Relaxed point defects in Al2AsP (Pmc21)

Each is one defect in a periodic cell, named by the atoms that it adds and removes. Nearby atoms may have rearranged, and its site needn't be the most stable one. Unless it was free, the lattice is the bulk crystal's, which may come from another functional.

One interstitial P atom (Al24As12P13, charge -3), relaxed in r2SCAN:
49
Lattice="3.9354 -6.8186 6.4668 3.9354 -6.8186 -6.4668 7.8709 6.8186 0" pbc="T T T"
As 7.987 -4.576 -4.128
As 3.979 -4.547 -4.062
P 9.796 -1.055 -4.115
P 5.842 -7.852 -4.035
Al 10.03 -5.89 -3.396
Al 7.913 -2.252 -3.341
Al 4.019 -2.206 -3.263
Al 6 -5.671 -3.216
Al 11.744 -1.941 -3.157
Al 9.863 1.098 -3.207
P 9.881 -5.717 -0.924
P 13.763 -5.718 -0.901
As 7.881 -2.282 -0.9
P 5.891 1.136 -0.877
As 7.8 -9.111 -0.761
P 5.929 -5.685 -0.825
As 4.014 -2.213 -0.8
P 9.89 1.135 -0.841
As 11.732 -2.165 -0.721
As 7.941 4.442 -0.717
Al 7.84 -11.447 -0.059
Al 3.945 -4.553 -0.066
Al 7.924 -4.59 -0.122
Al 11.825 -4.569 -0.116
Al 3.949 2.255 -0.124
Al 9.846 -7.912 -0.036
Al 13.803 -7.927 -0.045
Al 1.989 -1.104 0.039
Al 5.867 -7.896 0.083
Al 6.015 -1.032 0.225
Al 7.89 2.053 0.193
Al 9.707 -1.01 0.269
P 7.814 -0.066 1.581
As 7.861 -4.493 2.348
P 9.886 -7.933 2.364
As 3.796 -4.698 2.394
As 11.865 -4.581 2.369
P 6.012 -7.923 2.456
P 5.5 -1.375 2.552
P 10.153 -1.363 2.589
As 7.881 2.648 2.596
Al 7.831 -2.047 2.988
Al 9.621 0.903 3.101
Al 5.886 -5.685 3.23
Al 9.837 -5.685 3.22
Al 3.623 -2.418 3.269
Al 12.059 -2.341 3.323
As 7.869 -2.237 5.529
P 5.896 -5.688 5.625

One interstitial P atom (Al24As12P13, charge +2, atomic moments summing to 0.5 μB), loosely relaxed in r2SCAN:
49
Lattice="3.9354 -6.8186 6.4668 3.9354 -6.8186 -6.4668 7.8709 6.8186 0" pbc="T T T"
P 5.925 -8.021 -4.058
As 3.889 -4.538 -4.063
P 9.897 -1.118 -4.03
As 7.839 -4.547 -3.912
Al 5.786 -5.813 -3.317
Al 3.965 -2.235 -3.257
Al 7.931 -2.128 -3.257
Al 9.84 -5.772 -3.213
Al 11.827 -2.244 -3.226
Al 9.849 1.085 -3.151
Al 7.673 -4.47 -1.116
P 5.687 -5.74 -0.956
As 7.894 -9.083 -0.81
P 13.777 -5.702 -0.788
As 3.954 -2.247 -0.807
As 11.863 -2.244 -0.775
As 7.91 -2.132 -0.806
P 9.817 1.127 -0.773
As 7.896 4.538 -0.779
P 9.913 -5.683 -0.713
P 5.915 1.115 -0.674
Al 7.855 -11.406 -0.035
Al 3.865 -4.543 -0.013
Al 1.98 -1.11 0.041
Al 3.933 2.218 -0.004
Al 7.88 2.23 0.039
Al 9.887 -8.005 0.066
Al 5.97 -7.885 0.072
Al 13.826 -7.909 0.06
Al 11.9 -4.524 0.061
Al 5.887 -1.105 0.096
Al 9.93 -1.072 0.086
P 8.166 -5.946 0.744
P 5.933 -7.952 2.449
As 3.968 -4.576 2.436
P 9.879 -7.96 2.453
As 11.82 -4.564 2.489
P 5.916 -1.169 2.47
P 9.901 -1.116 2.451
As 7.882 2.243 2.506
As 7.962 -4.595 2.595
Al 3.948 -2.266 3.217
Al 7.939 -2.16 3.187
Al 11.842 -2.24 3.243
Al 5.893 -5.769 3.34
Al 9.871 1.087 3.309
Al 9.942 -5.785 3.43
P 5.904 -5.691 5.718
As 7.934 -2.291 5.656

One interstitial P atom (Al24As12P13, charge -2, atomic moments summing to 0.5 μB), loosely relaxed in r2SCAN:
49
Lattice="3.9354 -6.8186 6.4668 3.9354 -6.8186 -6.4668 7.8709 6.8186 0" pbc="T T T"
As 3.974 -4.551 -4.058
As 7.979 -4.562 -4.119
P 9.828 -1.08 -4.094
P 5.878 -7.846 -4.048
Al 9.994 -5.854 -3.355
Al 4.024 -2.214 -3.278
Al 7.917 -2.243 -3.332
Al 5.997 -5.664 -3.215
Al 11.802 -1.963 -3.17
Al 9.857 1.091 -3.2
P 9.869 -5.709 -0.909
P 13.763 -5.712 -0.858
As 7.859 -2.285 -0.886
P 5.871 1.135 -0.875
As 7.819 -9.101 -0.795
P 5.916 -5.69 -0.828
As 3.969 -2.248 -0.819
P 9.848 1.121 -0.823
As 11.731 -2.176 -0.735
As 7.926 4.458 -0.739
Al 7.85 -11.432 -0.058
Al 3.927 -4.583 -0.063
Al 7.903 -4.596 -0.106
Al 11.812 -4.566 -0.102
Al 3.933 2.256 -0.112
Al 9.845 -7.906 -0.03
Al 13.802 -7.928 -0.023
Al 1.979 -1.098 0.031
Al 5.874 -7.904 0.061
Al 5.944 -1.056 0.13
Al 7.854 2.084 0.139
Al 9.691 -1.035 0.235
P 7.746 -0.073 1.654
P 6.028 -7.922 2.437
P 9.893 -7.932 2.367
As 3.831 -4.692 2.398
As 11.857 -4.573 2.378
As 7.868 -4.495 2.358
P 5.57 -1.35 2.501
P 10.141 -1.323 2.558
As 7.91 2.595 2.571
Al 7.868 -2.074 3.042
Al 5.907 -5.691 3.236
Al 9.837 -5.69 3.218
Al 3.672 -2.41 3.231
Al 9.693 0.933 3.196
Al 12.064 -2.314 3.298
P 5.893 -5.689 5.626
As 7.872 -2.234 5.552

One interstitial P atom (Al24As12P13, charge -4, atomic moments summing to 0.3 μB), relaxed in r2SCAN:
49
Lattice="3.9354 -6.8186 6.4668 3.9354 -6.8186 -6.4668 7.8709 6.8186 0" pbc="T T T"
As 7.987 -4.57 -4.137
As 3.982 -4.535 -4.063
P 9.796 -1.046 -4.116
P 5.836 -7.835 -4.039
Al 10.038 -5.88 -3.397
Al 4.033 -2.201 -3.256
Al 7.916 -2.247 -3.338
Al 5.999 -5.659 -3.214
Al 11.741 -1.92 -3.15
Al 9.875 1.104 -3.197
P 9.877 -5.729 -0.925
P 13.748 -5.729 -0.912
As 7.88 -2.288 -0.9
P 5.89 1.145 -0.881
As 7.797 -9.13 -0.758
P 5.935 -5.696 -0.826
As 4.023 -2.213 -0.793
P 9.892 1.139 -0.841
As 11.724 -2.169 -0.714
As 7.95 4.445 -0.713
Al 7.832 -11.476 -0.056
Al 3.949 -4.565 -0.074
Al 7.923 -4.599 -0.125
Al 11.821 -4.579 -0.119
Al 3.944 2.245 -0.135
Al 9.846 -7.928 -0.033
Al 13.805 -7.933 -0.045
Al 1.991 -1.103 0.046
Al 5.868 -7.91 0.085
Al 6.014 -1.023 0.229
Al 7.89 2.059 0.198
Al 9.707 -1.005 0.279
P 7.817 -0.055 1.572
As 7.856 -4.489 2.346
P 9.894 -7.921 2.362
As 3.796 -4.705 2.386
As 11.875 -4.586 2.367
P 6.018 -7.93 2.456
P 5.486 -1.365 2.554
P 10.157 -1.369 2.599
As 7.885 2.674 2.598
Al 7.825 -2.04 2.981
Al 9.611 0.901 3.092
Al 5.892 -5.691 3.228
Al 9.833 -5.674 3.225
Al 3.608 -2.42 3.268
Al 12.062 -2.347 3.325
As 7.867 -2.246 5.524
P 5.897 -5.694 5.622

One interstitial As atom (Al24As13P12, charge +1), relaxed in r2SCAN:
49
Lattice="3.9354 -6.8186 6.4668 3.9354 -6.8186 -6.4668 7.8709 6.8186 0" pbc="T T T"
As 4.001 -5.54 -4.369
P 5.953 -8.039 -3.972
As 7.876 -4.598 -4.02
P 9.762 -1.283 -4.003
Al 3.898 -1.865 -3.253
Al 9.852 -5.741 -3.153
Al 7.816 -2.313 -3.196
Al 11.803 -2.273 -3.24
Al 9.757 0.906 -3.156
Al 6.037 -5.835 -3.117
P 13.715 -5.773 -0.889
P 5.959 -5.654 -0.773
P 9.88 -5.671 -0.774
As 3.966 -2.276 -0.838
As 7.874 -2.253 -0.76
As 11.843 -2.248 -0.791
P 5.937 1.123 -0.755
P 9.87 1.12 -0.798
As 7.895 4.57 -0.763
As 7.938 -9.091 -0.63
Al 7.911 -11.712 -0.286
Al 3.964 -4.586 -0.055
Al 7.93 -4.567 0.006
Al 11.861 -4.561 -0.003
Al 9.861 -1.099 0.046
Al 3.986 2.249 0.002
Al 7.898 2.233 -0.021
Al 9.937 -7.863 0.108
Al 13.783 -7.935 0.087
Al 5.884 -7.839 0.091
Al 2.016 -1.126 0.085
Al 5.906 -1.097 0.093
As 6.917 -10.25 1.582
As 3.906 -4.541 2.419
P 9.842 -1.148 2.416
As 7.86 2.241 2.423
P 9.904 -7.876 2.47
P 5.796 -7.707 2.483
As 7.943 -4.522 2.45
As 11.867 -4.514 2.464
P 5.889 -1.152 2.499
Al 7.89 -2.214 3.225
Al 9.813 1.053 3.22
Al 9.891 -5.682 3.343
Al 5.921 -5.564 3.277
Al 3.94 -2.295 3.257
Al 11.813 -2.163 3.256
P 6.046 -5.744 5.626
As 7.894 -2.273 5.677

One interstitial As atom (Al24As13P12, charge +3), relaxed in r2SCAN:
49
Lattice="3.9354 -6.8186 6.4668 3.9354 -6.8186 -6.4668 7.8709 6.8186 0" pbc="T T T"
P 5.857 -7.957 -4.071
As 3.907 -4.586 -4.054
As 7.852 -4.565 -4.06
P 9.834 -1.148 -4.035
Al 3.96 -2.283 -3.3
Al 7.9 -2.263 -3.292
Al 11.797 -2.254 -3.277
Al 5.886 -5.739 -3.215
Al 9.815 -5.7 -3.213
Al 9.876 1.038 -3.13
As 7.872 -9.098 -0.87
As 3.918 -2.271 -0.855
P 5.9 1.189 -0.894
P 5.922 -5.673 -0.834
P 9.852 -5.671 -0.837
P 13.777 -5.676 -0.778
As 11.84 -2.252 -0.818
As 7.872 -2.229 -0.84
P 9.878 1.099 -0.764
As 7.86 4.532 -0.839
Al 7.884 -4.559 -0.119
Al 11.8 -4.562 -0.08
Al 7.863 -11.394 -0.027
Al 5.942 -7.879 -0.024
Al 9.766 -7.875 -0.034
Al 3.967 -4.595 -0.044
Al 2.027 -1.051 0.041
Al 5.876 -1.103 -0.037
Al 9.864 -1.138 0.023
Al 3.887 2.207 -0.019
Al 7.928 2.181 -0.003
Al 13.774 -7.857 0.078
P 9.866 -8.066 2.326
P 5.763 -1.062 2.331
P 6.052 -7.859 2.355
As 3.943 -4.585 2.4
As 11.838 -4.554 2.426
As 7.887 -4.534 2.392
As 7.875 2.227 2.428
P 9.863 -1.169 2.467
Al 3.864 -2.261 3.15
Al 7.666 -2.119 3.075
Al 12.047 -2.132 3.11
Al 9.849 -5.917 3.154
Al 5.899 -5.696 3.306
Al 9.852 1.102 3.326
As 9.85 -3.346 4.06
As 7.885 -2.268 5.598
P 5.878 -5.687 5.657

One interstitial As atom (Al24As13P12, charge -1), loosely relaxed in r2SCAN:
49
Lattice="3.9354 -6.8186 6.4668 3.9354 -6.8186 -6.4668 7.8709 6.8186 0" pbc="T T T"
P 5.706 -2.288 -4.353
P 5.971 -7.897 -4.051
As 3.817 -4.693 -4.015
As 7.968 -4.627 -4.017
P 9.979 -1.249 -3.999
Al 7.924 -2.283 -3.29
Al 9.912 -5.756 -3.2
Al 5.914 -5.677 -3.21
Al 3.738 -2.347 -3.231
Al 11.946 -2.225 -3.249
Al 9.728 0.96 -3.195
As 7.84 -9.041 -0.873
P 9.841 -5.693 -0.835
P 13.765 -5.672 -0.771
P 5.899 -5.644 -0.822
As 3.914 -2.213 -0.797
As 7.874 -2.234 -0.84
As 11.824 -2.243 -0.798
P 9.827 1.148 -0.814
As 7.884 4.627 -0.787
P 5.908 1.208 -0.745
Al 3.928 -4.559 -0.051
Al 7.892 -4.568 -0.08
Al 7.85 -11.343 0
Al 5.907 -7.862 0.028
Al 9.853 -7.947 0.031
Al 11.782 -4.582 0.01
Al 5.919 -1.051 -0.002
Al 9.848 -1.063 0.022
Al 3.929 2.304 0.02
Al 7.898 2.286 -0.015
Al 13.761 -7.881 0.108
Al 1.965 -1.014 0.058
As 10.883 -7.078 2.167
P 5.919 -7.815 2.421
As 3.95 -4.531 2.416
As 7.877 -4.494 2.386
P 5.953 -1.13 2.388
P 9.861 -1.075 2.409
As 7.931 2.276 2.438
As 11.914 -4.302 2.46
Al 3.967 -2.196 3.157
Al 7.912 -2.195 3.163
Al 11.856 -2.037 3.233
Al 5.941 -5.632 3.303
Al 9.864 1.112 3.307
Al 9.892 -5.357 3.39
As 7.91 -2.237 5.604
P 5.905 -5.611 5.684

One interstitial As atom (Al24As13P12, charge -3), relaxed in r2SCAN:
49
Lattice="3.9354 -6.8186 6.4668 3.9354 -6.8186 -6.4668 7.8709 6.8186 0" pbc="T T T"
As 7.98 -4.571 -4.134
As 3.982 -4.547 -4.064
P 9.79 -1.053 -4.115
P 5.841 -7.844 -4.035
Al 9.996 -5.874 -3.364
Al 7.911 -2.254 -3.341
Al 4.024 -2.206 -3.275
Al 6.001 -5.666 -3.215
Al 11.742 -1.929 -3.167
Al 9.869 1.098 -3.208
P 9.882 -5.714 -0.909
P 13.766 -5.718 -0.893
As 7.88 -2.282 -0.901
P 5.891 1.137 -0.88
As 7.797 -9.113 -0.759
P 5.928 -5.685 -0.826
As 3.993 -2.226 -0.813
P 9.889 1.13 -0.844
As 11.752 -2.171 -0.734
As 7.944 4.462 -0.728
Al 7.842 -11.446 -0.056
Al 3.94 -4.564 -0.069
Al 7.919 -4.586 -0.124
Al 11.83 -4.568 -0.113
Al 3.951 2.25 -0.128
Al 9.84 -7.915 -0.036
Al 13.804 -7.925 -0.041
Al 1.989 -1.096 0.045
Al 5.873 -7.892 0.086
Al 5.964 -1.058 0.204
Al 7.894 2.108 0.173
Al 9.757 -1.038 0.252
As 7.813 -0.063 1.569
As 7.859 -4.504 2.345
P 9.889 -7.931 2.361
As 3.803 -4.698 2.393
As 11.869 -4.585 2.371
P 6.019 -7.922 2.454
P 5.482 -1.38 2.557
P 10.164 -1.373 2.594
As 7.881 2.662 2.601
Al 7.827 -2.084 3.022
Al 9.648 0.909 3.125
Al 5.888 -5.688 3.232
Al 9.835 -5.684 3.22
Al 3.611 -2.421 3.272
Al 12.07 -2.344 3.315
As 7.871 -2.238 5.545
P 5.894 -5.687 5.624

One interstitial As atom (Al24As13P12, charge +2, atomic moments summing to 0.5 μB), loosely relaxed in r2SCAN:
49
Lattice="3.9354 -6.8186 6.4668 3.9354 -6.8186 -6.4668 7.8709 6.8186 0" pbc="T T T"
P 5.884 -7.95 -4.067
As 3.924 -4.577 -4.065
As 7.868 -4.577 -4.058
P 9.816 -1.108 -4.045
Al 3.941 -2.272 -3.294
Al 7.894 -2.268 -3.293
Al 11.789 -2.205 -3.29
Al 5.896 -5.735 -3.208
Al 9.839 -5.713 -3.221
Al 9.848 1.098 -3.181
As 7.845 4.545 -0.854
As 7.862 -9.1 -0.847
P 5.928 -5.678 -0.822
P 9.87 -5.709 -0.841
P 13.769 -5.665 -0.812
As 3.921 -2.292 -0.844
As 7.891 -2.27 -0.838
As 11.819 -2.233 -0.834
P 5.914 1.007 -0.801
P 9.853 1.147 -0.829
Al 3.952 -4.603 -0.053
Al 7.919 -4.589 -0.101
Al 11.791 -4.552 -0.087
Al 7.866 -11.407 -0.039
Al 5.925 -7.885 -0.001
Al 9.789 -7.911 -0.021
Al 2.016 -1.079 0.035
Al 9.846 -1.061 -0.032
Al 3.933 2.144 -0.024
Al 7.883 2.175 -0.029
Al 13.768 -7.855 0.06
Al 5.894 -1.201 0.05
P 9.856 -8.061 2.342
P 9.842 -0.993 2.342
P 5.993 -7.886 2.378
As 3.967 -4.546 2.395
As 7.911 -4.545 2.411
As 11.798 -4.526 2.409
P 5.832 -1.106 2.407
As 7.856 2.292 2.408
Al 7.822 -2.089 3.076
Al 11.876 -2.07 3.078
Al 3.898 -2.242 3.177
Al 9.863 -5.931 3.252
Al 5.907 -5.703 3.296
Al 9.845 1.18 3.27
As 9.825 -3.444 4.11
As 7.902 -2.304 5.618
P 5.886 -5.703 5.653

One interstitial As atom (Al24As13P12, charge -2, atomic moments summing to 0.5 μB), loosely relaxed in r2SCAN:
49
Lattice="3.9354 -6.8186 6.4668 3.9354 -6.8186 -6.4668 7.8709 6.8186 0" pbc="T T T"
As 3.975 -4.554 -4.06
As 7.972 -4.555 -4.118
P 9.826 -1.082 -4.093
P 5.881 -7.843 -4.047
Al 9.958 -5.847 -3.328
Al 4.024 -2.216 -3.288
Al 7.914 -2.24 -3.325
Al 5.996 -5.663 -3.214
Al 11.804 -1.957 -3.181
Al 9.864 1.089 -3.201
P 9.865 -5.705 -0.896
As 7.857 -2.277 -0.878
P 5.867 1.14 -0.88
As 7.817 -9.105 -0.792
P 5.917 -5.689 -0.829
P 13.767 -5.711 -0.848
As 3.951 -2.254 -0.83
P 9.854 1.122 -0.828
As 11.752 -2.182 -0.748
As 7.929 4.481 -0.749
Al 7.855 -11.432 -0.053
Al 3.927 -4.586 -0.068
Al 7.898 -4.588 -0.106
Al 11.815 -4.568 -0.101
Al 3.934 2.255 -0.112
Al 9.837 -7.906 -0.027
Al 13.8 -7.926 -0.019
Al 1.98 -1.089 0.036
Al 5.882 -7.899 0.063
Al 5.899 -1.067 0.12
Al 7.858 2.135 0.111
Al 9.741 -1.051 0.22
As 7.759 -0.049 1.625
P 6.031 -7.923 2.434
P 9.892 -7.933 2.368
As 3.834 -4.699 2.393
As 11.861 -4.581 2.377
As 7.865 -4.503 2.357
P 5.546 -1.361 2.511
P 10.152 -1.341 2.563
As 7.912 2.599 2.574
Al 7.86 -2.105 3.073
Al 5.907 -5.696 3.237
Al 9.834 -5.69 3.216
Al 3.661 -2.424 3.235
Al 9.718 0.929 3.212
Al 12.074 -2.323 3.29
P 5.895 -5.686 5.625
As 7.869 -2.232 5.569

One interstitial Al atom (Al25As12P12, charge +3), relaxed in r2SCAN:
49
Lattice="3.9354 -6.8186 6.4668 3.9354 -6.8186 -6.4668 7.8709 6.8186 0" pbc="T T T"
As 3.915 -4.536 -4.08
P 5.865 -7.961 -4.033
As 7.836 -4.565 -4.027
P 9.804 -1.126 -4.04
Al 7.873 -2.257 -3.265
Al 11.769 -2.239 -3.293
Al 5.859 -5.746 -3.231
Al 9.802 -5.706 -3.181
Al 3.94 -2.234 -3.244
Al 9.876 1.082 -3.244
P 13.846 -5.727 -0.862
P 9.799 1.266 -0.875
As 7.85 -9.054 -0.81
P 5.797 -5.743 -0.846
P 9.817 -5.661 -0.761
As 11.748 -2.273 -0.778
As 3.951 -2.223 -0.8
P 5.901 1.143 -0.78
As 7.87 4.588 -0.795
As 7.883 -2.275 -0.749
Al 11.909 -4.67 -0.151
Al 7.904 -11.374 -0.062
Al 7.721 -4.683 -0.122
Al 3.922 -4.529 -0.052
Al 9.82 -0.891 -0.068
Al 13.768 -7.916 0.045
Al 1.973 -1.068 0.049
Al 3.933 2.242 -0.017
Al 7.823 2.28 -0.03
Al 5.89 -7.927 0.071
Al 9.816 -7.913 0.084
Al 5.882 -1.058 0.098
Al 9.811 -3.344 1.119
P 5.932 -7.925 2.434
As 3.938 -4.548 2.396
As 7.906 -4.516 2.394
As 11.737 -4.511 2.369
P 9.823 -1.192 2.363
As 7.843 2.247 2.425
P 9.841 -7.964 2.463
P 5.855 -1.107 2.465
Al 3.892 -2.221 3.21
Al 9.839 1.139 3.236
Al 9.829 -5.79 3.336
Al 5.844 -5.744 3.298
Al 7.781 -2.176 3.27
Al 11.868 -2.174 3.251
P 5.925 -5.672 5.655
As 7.859 -2.244 5.692

One interstitial Al atom (Al25As12P12, charge +2, atomic moments summing to 0.4 μB), loosely relaxed in r2SCAN:
49
Lattice="3.9354 -6.8186 6.4668 3.9354 -6.8186 -6.4668 7.8709 6.8186 0" pbc="T T T"
As 3.921 -4.539 -4.068
P 5.88 -7.952 -4.042
As 7.842 -4.557 -4.03
P 9.815 -1.128 -4.038
Al 3.931 -2.231 -3.254
Al 7.859 -2.238 -3.271
Al 11.787 -2.234 -3.288
Al 5.868 -5.74 -3.222
Al 9.807 -5.713 -3.182
Al 9.875 1.081 -3.219
P 9.815 1.243 -0.854
As 7.852 -9.06 -0.813
P 5.814 -5.727 -0.84
P 9.815 -5.667 -0.779
P 13.833 -5.716 -0.846
As 11.775 -2.262 -0.798
As 3.939 -2.228 -0.807
As 7.856 -2.249 -0.784
P 5.895 1.15 -0.786
As 7.865 4.581 -0.793
Al 7.892 -11.379 -0.05
Al 7.742 -4.646 -0.115
Al 11.889 -4.65 -0.129
Al 9.821 -0.931 -0.06
Al 13.767 -7.908 0.047
Al 3.925 -4.537 -0.044
Al 1.97 -1.071 0.047
Al 3.925 2.245 -0.022
Al 7.835 2.267 -0.031
Al 5.89 -7.917 0.056
Al 9.812 -7.901 0.062
Al 5.878 -1.058 0.074
Al 9.817 -3.364 1.155
P 9.825 -7.957 2.44
P 5.918 -7.932 2.427
As 3.935 -4.549 2.405
As 7.863 -4.541 2.41
As 11.78 -4.544 2.396
P 9.826 -1.164 2.382
P 5.857 -1.111 2.447
As 7.849 2.249 2.425
Al 3.899 -2.224 3.206
Al 11.856 -2.19 3.246
Al 9.824 -5.78 3.322
Al 5.847 -5.746 3.302
Al 7.789 -2.185 3.254
Al 9.839 1.126 3.25
P 5.911 -5.674 5.662
As 7.857 -2.241 5.683

As in place of one Al atom (Al47As25P24, charge +2), relaxed in r2SCAN:
96
Lattice="11.8063 -6.8186 0 11.8063 6.8186 0 0 -6.8186 12.9337" pbc="T T T"
Al 11.834 -4.648 0.01
As 13.781 -1.101 0.028
Al 21.645 -1.09 0.049
Al 3.914 2.166 0.01
Al 11.753 2.241 0.005
Al 15.8 2.236 0.005
Al 1.974 -1.103 0.06
Al 5.91 -1.089 0.051
Al 9.802 -1.027 0.09
Al 17.752 -1.026 0.088
As 7.878 -4.561 2.433
As 11.813 -4.578 2.443
As 15.742 -4.578 2.443
P 1.971 -1.129 2.433
P 5.905 -1.13 2.428
P 9.827 -1.116 2.446
P 13.779 -1.131 2.406
P 17.728 -1.118 2.445
P 21.65 -1.131 2.426
As 7.874 2.257 2.431
As 11.795 2.265 2.44
As 15.759 2.264 2.44
Al 11.758 -2.257 3.187
Al 15.797 -2.258 3.189
Al 3.939 -2.213 3.212
Al 7.859 -2.234 3.214
Al 19.696 -2.235 3.213
Al 11.809 4.606 3.211
Al 9.831 -5.741 3.292
Al 13.777 -5.743 3.304
Al 5.919 1.08 3.291
Al 9.832 1.099 3.305
Al 13.777 1.148 3.269
Al 17.725 1.097 3.303
As 11.821 -2.246 5.638
As 15.733 -2.244 5.64
P 13.778 1.124 5.646
As 11.803 -9.077 5.666
P 5.908 -5.685 5.672
P 9.846 -5.682 5.668
P 13.779 -5.682 5.676
P 17.71 -5.683 5.668
As 3.945 -2.258 5.667
As 7.879 -2.251 5.665
As 19.679 -2.251 5.665
P 9.841 1.135 5.675
Al 3.941 -4.589 6.428
Al 7.877 -4.584 6.432
Al 11.812 -4.584 6.428
Al 15.746 -4.584 6.429
Al 19.678 -4.583 6.431
Al 11.81 2.229 6.428
Al 9.839 -7.901 6.511
Al 13.777 -7.909 6.482
Al 5.911 -1.083 6.511
Al 9.844 -1.083 6.509
Al 13.776 -1.083 6.509
Al 17.713 -1.084 6.508
As 11.812 -11.382 8.898
P 5.906 -7.95 8.895
P 9.843 -7.944 8.902
P 13.778 -7.944 8.88
P 17.712 -7.947 8.902
As 3.936 -4.563 8.898
As 7.876 -4.562 8.889
As 11.81 -4.555 8.899
As 15.746 -4.556 8.901
As 19.679 -4.563 8.888
P 9.843 -1.131 8.894
P 13.777 -1.127 8.888
Al 11.819 -9.041 9.596
Al 15.735 -9.041 9.599
Al 7.874 -9.052 9.654
Al 1.971 -5.733 9.736
Al 5.911 -5.729 9.731
Al 9.839 -5.724 9.735
Al 13.777 -5.737 9.695
Al 17.717 -5.726 9.735
Al 21.644 -5.73 9.732
Al 7.876 -2.233 9.656
Al 11.812 -2.221 9.658
Al 15.743 -2.221 9.658
As 7.901 -9.071 12.118
As 11.783 -9.077 12.125
As 15.775 -9.083 12.127
P 1.969 -5.706 12.122
P 5.893 -5.673 12.12
P 9.828 -5.672 12.122
P 13.774 -5.698 12.145
P 17.73 -5.67 12.122
P 21.664 -5.674 12.12
As 7.845 -2.253 12.119
As 11.819 -2.266 12.118
As 15.739 -2.271 12.119
Al 7.859 -4.58 12.916
Al 19.699 -4.579 12.917

P in place of one Al atom (Al47As24P25, charge +2), relaxed in r2SCAN:
96
Lattice="11.8063 -6.8186 0 11.8063 6.8186 0 0 -6.8186 12.9337" pbc="T T T"
Al 11.851 -4.629 0
Al 5.91 -1.088 0.044
P 13.775 -1.083 0.038
Al 21.65 -1.085 0.043
Al 3.904 2.193 0
Al 15.796 2.214 -0.001
Al 1.971 -1.108 0.058
Al 9.827 -1.018 0.08
Al 17.733 -1.02 0.081
P 13.778 -1.127 2.303
As 7.878 -4.555 2.428
As 11.809 -4.576 2.434
As 15.749 -4.575 2.434
P 1.972 -1.126 2.433
P 5.909 -1.126 2.421
P 9.825 -1.11 2.437
P 17.734 -1.112 2.439
P 21.65 -1.123 2.42
As 7.872 2.263 2.43
As 11.791 2.269 2.434
As 15.769 2.27 2.434
Al 3.944 -2.21 3.2
Al 7.861 -2.23 3.21
Al 11.763 -2.249 3.159
Al 15.793 -2.248 3.159
Al 19.699 -2.229 3.21
Al 13.781 1.144 3.238
Al 11.807 4.609 3.2
Al 9.83 -5.734 3.288
Al 13.779 -5.733 3.29
Al 5.92 1.082 3.288
Al 9.832 1.102 3.302
Al 17.727 1.1 3.302
As 11.824 -2.244 5.62
As 15.734 -2.245 5.621
P 13.778 1.127 5.623
As 11.807 -9.07 5.653
P 5.911 -5.677 5.673
P 9.846 -5.681 5.666
P 13.778 -5.682 5.661
P 17.712 -5.68 5.666
As 3.945 -2.253 5.652
As 7.874 -2.248 5.663
As 19.683 -2.249 5.663
P 9.842 1.141 5.673
Al 3.937 -4.582 6.417
Al 7.881 -4.579 6.434
Al 11.815 -4.582 6.419
Al 15.742 -4.583 6.419
Al 19.678 -4.58 6.434
Al 11.814 2.237 6.417
Al 9.846 -7.9 6.51
Al 13.78 -7.905 6.472
Al 5.905 -1.08 6.51
Al 9.847 -1.082 6.497
Al 13.779 -1.079 6.492
Al 17.71 -1.082 6.497
As 11.815 -11.376 8.889
P 5.901 -7.949 8.886
P 9.847 -7.944 8.902
P 13.778 -7.945 8.865
P 17.71 -7.942 8.903
As 3.935 -4.558 8.889
As 7.871 -4.556 8.892
As 11.814 -4.555 8.893
As 15.744 -4.555 8.893
As 19.686 -4.555 8.892
P 9.85 -1.129 8.887
P 13.778 -1.128 8.875
Al 11.829 -9.035 9.609
Al 15.728 -9.034 9.608
Al 7.873 -9.043 9.657
Al 1.972 -5.734 9.727
Al 5.905 -5.728 9.732
Al 9.839 -5.72 9.727
Al 13.779 -5.747 9.699
Al 17.719 -5.718 9.729
Al 21.651 -5.727 9.732
Al 7.877 -2.225 9.656
Al 11.816 -2.223 9.661
Al 15.741 -2.223 9.661
As 7.913 -9.059 12.12
P 1.975 -5.712 12.114
P 5.884 -5.668 12.12
P 9.814 -5.662 12.113
P 17.74 -5.663 12.115
P 21.675 -5.664 12.12
As 11.819 -2.286 12.123
As 15.737 -2.282 12.123
As 7.841 -2.239 12.119
As 11.87 -9.024 12.15
As 15.685 -9.018 12.15
P 13.781 -5.8 12.167
Al 7.848 -4.568 12.912
Al 11.761 -4.608 12.932
Al 19.708 -4.57 12.911
